Relaxed structures from a DFT study of an O vacancy near the interface of amorphous HfO2 on amorphous In3GaZn2O8

They can include metastable forms and reference structures, such as a clean host or a free molecule. Learned potentials proposed many of the starting structures, and made any amorphous part.

A reaction's end (Ga10HHf40In30O159Zn20, charge +1), relaxed in HSE06:
260
Lattice="11 0 0 0 11 0 0 0 26.6804" pbc="T T T"
O 4.332 5.787 0.32
In 1.709 9.257 0.273
O 5.055 0.025 0.515
Ga 0.825 4.087 0.75
O 3.475 8.299 0.707
O 10.495 5.4 0.902
In 9.636 1.829 0.961
Zn 5.077 1.886 1.106
O 0.396 7.797 1.113
O 7.028 5.314 1.423
Zn 6.896 7.403 1.416
O 7.415 9.687 1.466
O 8.848 7.368 1.559
In 9.604 9.405 1.795
In 1.899 0.954 1.94
O 0.596 2.597 1.904
O 0.693 10.227 1.899
O 1.932 5.078 1.959
In 4.846 9.533 1.965
In 3.657 6.534 2.105
Zn 7.214 0.41 2.345
O 3.563 2.161 2.43
Zn 5.942 4.137 2.45
In 8.894 5.281 2.351
Ga 0.729 6.475 2.398
O 9.23 0.416 2.482
O 6.449 2.289 2.512
O 5.373 7.637 2.749
O 9.173 3.219 2.769
O 3.105 10.419 2.92
Zn 3.022 3.828 3.266
O 2.115 7.378 3.254
O 4.604 5.048 3.437
O 10.486 5.99 3.648
O 5.753 10.71 3.562
In 1.52 9.265 3.7
Zn 4.198 0.856 3.853
O 10.244 9.107 3.885
Zn 7.77 2.455 3.975
In 0 3.357 4.004
O 7.89 5.634 4.239
O 0.648 1.286 4.31
In 9.927 0.124 4.529
O 1.845 4 4.75
In 5.752 6.589 4.661
In 9.218 7.398 4.672
O 7.992 0.682 4.94
O 7.26 8.106 4.863
In 6.61 9.94 5.336
O 3.447 1.313 5.512
O 9.796 3.681 5.64
O 7.062 3.101 5.686
O 3.812 6.908 5.673
O 1.826 9.296 5.749
Ga 8.085 4.662 5.855
In 2.59 5.259 6.219
In 1.508 1.108 6.259
O 6.311 5.521 6.347
O 4.72 9.706 6.334
O 10.631 0.015 6.534
Ga 3.331 8.465 6.521
O 9.885 7.907 6.555
Ga 4.237 0.403 6.917
Zn 5.501 3.597 6.872
In 7.612 1.429 6.952
Zn 0.296 9.156 6.981
O 7.426 10.364 7.21
O 5.552 1.57 7.395
O 3.827 4.258 7.491
O 8.805 5.294 7.461
O 1.012 5.495 7.487
In 10.566 3.956 7.665
O 2.719 0.278 7.922
O 0.835 2.232 7.926
Ga 9.146 7.025 7.947
O 9.069 2.299 8.074
Zn 6.361 6.048 8.166
O 2.808 8.098 8.257
In 10.291 0.565 8.572
O 7.535 7.543 8.744
O 6.328 4.079 8.808
O 0.465 9.748 8.873
Zn 1.465 6.705 8.978
In 7.026 9.648 9.088
O 10.405 7.005 9.297
Zn 5.416 1.319 9.406
Zn 2.128 1.915 9.358
In 4.299 4.457 9.534
In 2.6 9.776 9.53
O 5.012 10.385 9.579
O 7.281 1.256 9.73
In 8.015 3.353 9.747
O 9.026 10.028 9.745
O 10.032 4.223 9.796
O 5.261 6.411 9.823
O 3.98 2.449 9.89
O 2.656 5.643 10.256
Ga 10.494 8.784 10.265
O 10.418 1.177 10.528
O 1.32 8.018 10.727
O 2.312 0.432 10.753
Ga 9.797 5.888 10.785
In 6.998 7.037 10.972
In 3.771 7.179 11.112
In 8.508 0.573 11.247
O 1.646 2.948 11.192
O 8.004 5.255 11.168
O 6.633 9.051 11.162
O 9.158 7.645 11.334
Ga 5.156 10.118 11.53
In 10.609 3.011 11.572
O 3.567 9.134 11.555
Zn 0.746 0.366 11.848
O 8.517 2.693 11.772
In 3.558 1.905 11.921
O 4.034 4.047 12.123
In 2.028 4.77 12.108
O 10.795 9.67 12.103
O 5.42 0.865 12.236
O 10.869 5.216 12.181
O 5.39 6.732 12.542
In 1.307 8.3 12.799
Zn 8.052 4.198 12.9
O 8.044 10.691 13.021
In 9.109 8.789 13.081
O 10.847 1.512 13.173
O 2.574 6.575 13.209
Ga 4.971 5.08 13.271
O 2.64 1.006 13.585
O 5.202 9.843 13.69
O 6.399 4.09 13.798
O 10.684 7.471 13.881
O 1.244 3.928 13.962
Zn 5.857 8.031 13.966
O 7.721 7.773 14.133
Hf 6.368 0.394 14.199
Zn 3.373 10.349 14.328
O 9.184 4.603 14.434
Hf 10.974 5.561 14.38
Zn 9.803 0.751 14.707
Hf 1.22 2.033 14.686
O 2.221 8.759 14.679
O 4.322 5.275 15.018
O 5.219 1.918 15.12
Hf 3.123 6.965 15.343
O 8.09 0.435 15.387
O 0.507 10.972 15.419
Zn 8.314 6.69 15.537
O 10.468 2.462 15.675
O 4.884 7.949 15.672
Hf 5.833 3.883 15.762
O 1.478 5.891 15.848
O 2.51 2.422 16.239
O 5.883 10.746 16.201
O 10.001 5.934 16.284
O 3.133 10.72 16.298
O 7.497 2.786 16.376
Hf 9.252 3.853 16.446
O 6.968 5.439 16.38
Hf 1.377 9.733 16.671
Hf 4.348 1.201 16.843
O 7.63 7.863 17.096
Hf 5.801 8.899 17.192
Hf 7.778 0.898 17.307
O 2.495 7.811 17.29
O 4.799 3.437 17.435
O 10.799 8.294 17.378
O 0.093 4.108 17.642
Hf 0.64 6.421 17.66
O 9.455 10.676 17.677
Hf 1.965 3.312 17.921
O 9.242 2.069 18.249
O 8.544 4.624 18.249
O 5.942 1.225 18.35
Hf 7.099 6.053 18.307
Hf 9.045 8.802 18.344
O 5.321 7.31 18.438
O 4.497 9.828 18.514
O 7.212 9.974 18.517
O 1.285 10.668 18.477
O 3.363 1.894 18.66
O 2.17 5.167 18.716
O 0.897 2.112 19.133
Hf 10.476 0.562 19.234
H 5.944 4.841 19.32
Hf 3.596 8.113 19.382
Hf 5.222 2.931 19.458
Hf 10.011 3.672 19.461
O 10.67 5.894 19.51
O 8.323 7.174 19.489
O 1.505 7.717 19.76
O 10.011 9.474 19.999
Hf 5.886 10.633 20.018
Hf 2.49 0.679 20.075
O 6.872 2.649 20.445
Hf 1.516 5.774 20.646
O 3.625 6.533 20.646
O 4.565 1.078 20.686
O 9.832 1.939 20.711
O 8.715 4.542 20.744
O 2.727 9.722 20.726
O 5.067 9.003 20.913
O 0.642 0.188 21.001
O 0.477 3.991 21.024
O 4.333 3.739 21.113
Hf 9.3 6.373 21.153
Hf 0.71 9.082 21.198
O 7.326 10.671 21.349
O 2.317 1.939 21.691
O 0.107 6.991 21.889
Hf 7.491 3.566 22.047
Hf 0.326 2.147 22.084
O 8.05 7.642 22.098
Hf 4.369 5.527 22.267
O 6.393 5.274 22.356
O 2.24 5.646 22.54
Hf 4.159 2.166 22.65
Hf 3.899 9.16 22.604
Hf 8.214 9.561 22.652
O 1.964 8.577 22.817
O 10.229 9.418 22.791
O 4.212 0.061 23.096
O 8.818 5.362 23.08
O 6.202 2.38 23.224
O 8.908 2.638 23.278
O 4.787 7.394 23.273
O 4.033 4.049 23.628
O 0.606 0.691 23.716
O 0.435 3.26 23.809
Hf 7.25 6.632 23.808
Hf 1.339 6.888 23.834
O 7.273 8.69 24.243
O 8.626 10.941 24.226
O 3.212 1.837 24.547
Hf 9.727 4.218 24.55
Hf 7.544 1.717 24.669
Hf 10.512 10.264 24.691
O 3.754 9.227 24.835
O 6.138 0.224 24.928
O 10.918 5.929 24.897
O 5.743 5.814 24.985
O 2.81 6.32 25.032
O 0.592 8.524 25.237
Hf 4.132 0.139 25.264
Hf 1.174 1.912 25.262
O 8.025 3.537 25.459
O 8.397 6.299 25.476
Hf 3.849 4.349 25.605
Hf 4.483 7.414 25.6
Hf 7.291 9.921 26.079
O 10.855 0.582 26.189
O 10.588 3.129 26.199
O 9.293 9.175 26.208
O 2.157 3.529 26.272
Zn 6.753 4.706 26.301
O 5.262 3.195 26.396
Hf 10.014 7.129 26.364
O 2.385 0.313 26.503
O 6.057 8.308 26.534
O 7.966 0.984 26.606

A reaction's end (Ga10HHf40In30O159Zn20, charge +1), relaxed in HSE06:
260
Lattice="11 0 0 0 11 0 0 0 26.6804" pbc="T T T"
O 4.295 5.78 0.286
In 1.694 9.31 0.319
O 4.976 0.013 0.488
Ga 0.804 4.091 0.732
O 3.466 8.306 0.674
O 10.464 5.398 0.845
In 9.604 1.838 0.969
Zn 4.981 1.877 1.09
O 0.385 7.805 1.098
O 6.975 5.324 1.39
Zn 6.878 7.443 1.406
O 7.4 9.679 1.421
O 8.836 7.366 1.52
In 9.608 9.392 1.814
O 0.506 2.642 1.888
O 1.916 5.075 1.942
O 0.688 10.238 1.932
In 4.775 9.556 1.998
In 3.658 6.52 2.093
In 8.847 5.293 2.304
Zn 7.204 0.379 2.357
In 1.724 1.009 2.354
O 3.485 2.175 2.422
Zn 5.933 4.118 2.443
Ga 0.722 6.479 2.38
O 9.211 0.402 2.478
O 6.343 2.241 2.53
O 9.081 3.229 2.737
O 5.359 7.649 2.717
O 3.084 10.424 3.018
O 2.117 7.353 3.247
Zn 2.999 3.847 3.305
O 4.587 5.048 3.427
O 10.494 5.898 3.619
O 5.766 10.68 3.566
Zn 4.301 0.933 3.802
In 1.537 9.212 3.812
O 10.256 9.072 3.897
Zn 7.727 2.429 3.96
In 10.912 3.524 3.988
O 7.878 5.639 4.217
O 0.625 1.372 4.262
In 9.937 0.114 4.542
In 5.745 6.586 4.65
In 9.213 7.38 4.693
O 1.816 3.945 4.812
O 7.244 8.086 4.896
O 7.994 0.673 4.954
O 3.467 1.407 5.431
In 6.631 9.929 5.372
O 7.032 3.093 5.667
O 9.75 3.707 5.674
O 3.847 6.885 5.743
Ga 8.045 4.669 5.843
O 1.863 9.145 5.867
In 1.513 1.39 6.217
In 2.578 5.26 6.234
O 6.285 5.491 6.339
O 4.724 9.738 6.378
O 10.723 0.104 6.533
O 9.86 7.971 6.572
Ga 3.408 8.432 6.608
Ga 4.23 0.47 6.813
Zn 5.468 3.596 6.827
In 7.61 1.446 6.945
Zn 0.282 9.212 6.977
O 7.436 10.382 7.261
O 5.546 1.58 7.414
O 3.785 4.197 7.496
O 8.751 5.356 7.463
O 0.969 5.543 7.469
In 10.498 4.015 7.684
O 2.721 0.466 7.849
Ga 9.106 7.091 7.95
O 0.816 2.346 7.965
O 9.037 2.315 8.123
Zn 6.449 6.035 8.148
O 2.985 8.132 8.448
In 10.313 0.604 8.567
O 6.35 4.079 8.811
O 7.514 7.582 8.784
O 0.513 9.764 8.902
Zn 1.32 6.611 9.022
In 7.037 9.685 9.139
O 10.344 7.032 9.322
Zn 5.377 1.286 9.387
Zn 2.122 2.083 9.386
In 2.623 10.029 9.373
In 4.351 4.456 9.502
O 4.878 10.37 9.682
O 7.233 1.198 9.784
In 7.997 3.336 9.786
O 10.005 4.26 9.83
O 5.295 6.41 9.788
O 9.067 10.031 9.784
O 4.007 2.474 9.943
O 2.691 5.606 10.204
Ga 10.515 8.783 10.276
O 10.432 1.21 10.535
In 3.651 7.451 10.461
O 1.307 7.855 10.739
O 2.326 0.492 10.774
Ga 9.766 5.91 10.835
In 6.946 7.04 11.033
O 1.661 2.986 11.21
O 7.983 5.261 11.239
O 6.592 9.075 11.176
In 8.528 0.578 11.254
O 9.13 7.653 11.384
In 10.624 3.05 11.587
Ga 5.089 10.083 11.614
Zn 0.74 0.359 11.818
O 8.525 2.691 11.805
O 3.511 9.039 11.759
In 3.572 1.923 11.95
In 2.103 4.819 12.073
O 10.873 9.637 12.093
O 10.917 5.236 12.185
O 5.415 0.871 12.321
O 4.052 4.017 12.258
O 5.452 6.687 12.626
In 1.403 8.259 12.779
Zn 8.094 4.211 12.939
In 9.173 8.813 13.098
O 8.076 10.727 13.057
O 10.87 1.509 13.178
Ga 5.034 5.067 13.336
O 2.253 6.402 13.518
O 2.697 0.955 13.612
O 5.247 9.827 13.714
O 6.473 4.071 13.929
O 10.699 7.502 13.944
O 1.294 3.859 13.951
Zn 5.882 7.994 13.975
Hf 6.391 0.407 14.172
O 7.763 7.97 14.26
Zn 3.378 10.236 14.259
O 9.355 4.564 14.395
Hf 0.149 5.594 14.353
Hf 1.273 2.002 14.64
Zn 9.808 0.75 14.677
O 2.211 8.695 14.737
O 4.386 5.232 15.138
O 5.248 1.994 15.35
O 8.091 0.528 15.391
Hf 3.1 6.883 15.417
O 0.475 10.925 15.385
Zn 8.496 6.805 15.494
O 10.561 2.432 15.743
O 4.859 7.916 15.678
Hf 5.932 3.934 15.853
O 1.541 5.711 16.015
O 2.606 2.404 16.22
O 7.201 5.483 16.242
O 3.11 10.608 16.239
O 5.881 10.72 16.156
Hf 9.346 3.871 16.349
O 10.053 5.94 16.308
O 7.591 2.834 16.426
Hf 1.313 9.673 16.613
Hf 4.275 1.032 16.843
O 7.546 7.871 17.092
Hf 5.747 8.941 17.137
Hf 7.787 0.905 17.31
O 2.463 7.774 17.325
O 10.753 8.28 17.386
O 10.993 4.103 17.696
Hf 0.632 6.427 17.718
O 9.435 10.632 17.664
Hf 1.851 3.317 17.827
O 5.617 4.348 18.04
Hf 6.909 6.114 18.137
O 5.926 1.32 18.267
O 9.216 2.006 18.344
O 8.425 4.491 18.309
O 5.275 7.33 18.42
Hf 8.986 8.771 18.353
O 1.296 10.661 18.415
H 7.821 3.75 18.458
O 4.449 9.908 18.454
O 7.176 9.991 18.501
O 3.436 2.066 18.561
O 2.156 5.087 18.732
O 0.917 2.07 19.08
Hf 10.477 0.501 19.224
O 8.25 7.054 19.405
Hf 3.533 8.137 19.378
Hf 5.209 2.943 19.508
Hf 10.087 3.597 19.548
O 10.652 5.853 19.517
O 1.47 7.686 19.735
Hf 2.502 0.692 20.005
O 9.972 9.438 19.994
Hf 5.878 10.62 20.012
O 6.904 2.819 20.389
O 4.568 1.091 20.615
O 3.612 6.552 20.624
O 9.895 1.877 20.74
Hf 1.515 5.743 20.659
O 2.724 9.719 20.664
O 8.787 4.484 20.77
O 5.063 9.006 20.858
O 0.685 0.147 20.951
O 0.534 3.935 21.017
O 4.341 3.785 21.102
Hf 9.267 6.36 21.129
Hf 0.703 9.062 21.2
O 7.327 10.704 21.312
O 2.341 1.91 21.636
O 0.082 6.967 21.867
O 8.054 7.663 22.046
Hf 0.367 2.086 22.135
Hf 7.506 3.625 22.103
O 6.382 5.319 22.277
Hf 4.355 5.568 22.3
O 2.229 5.649 22.527
Hf 3.906 9.159 22.593
Hf 8.24 9.584 22.612
Hf 4.161 2.175 22.658
O 1.976 8.562 22.769
O 10.252 9.418 22.76
O 4.211 0.068 23.04
O 8.766 5.346 23.058
O 6.207 2.378 23.164
O 4.833 7.412 23.218
O 8.927 2.635 23.263
O 4.038 4.053 23.604
O 0.628 0.67 23.708
O 0.462 3.24 23.797
Hf 7.223 6.673 23.793
Hf 1.317 6.898 23.842
O 7.287 8.723 24.177
O 8.649 10.954 24.176
O 3.243 1.861 24.52
Hf 9.748 4.186 24.54
Hf 7.546 1.7 24.659
Hf 10.515 10.245 24.702
O 3.792 9.203 24.758
O 6.141 0.223 24.901
O 5.72 5.805 24.936
O 10.898 5.914 24.858
O 2.816 6.316 24.97
Hf 4.112 0.12 25.234
O 0.588 8.497 25.214
Hf 1.188 1.857 25.308
O 7.995 3.556 25.397
O 8.375 6.352 25.432
Hf 3.83 4.33 25.592
Hf 4.47 7.415 25.609
Hf 7.295 9.915 26.054
O 10.808 0.565 26.178
O 10.567 3.105 26.16
O 9.284 9.171 26.165
O 2.324 0.233 26.288
O 2.134 3.521 26.251
Zn 6.729 4.704 26.276
Hf 10.001 7.132 26.341
O 5.242 3.186 26.377
O 6.086 8.277 26.445
O 7.959 0.989 26.567
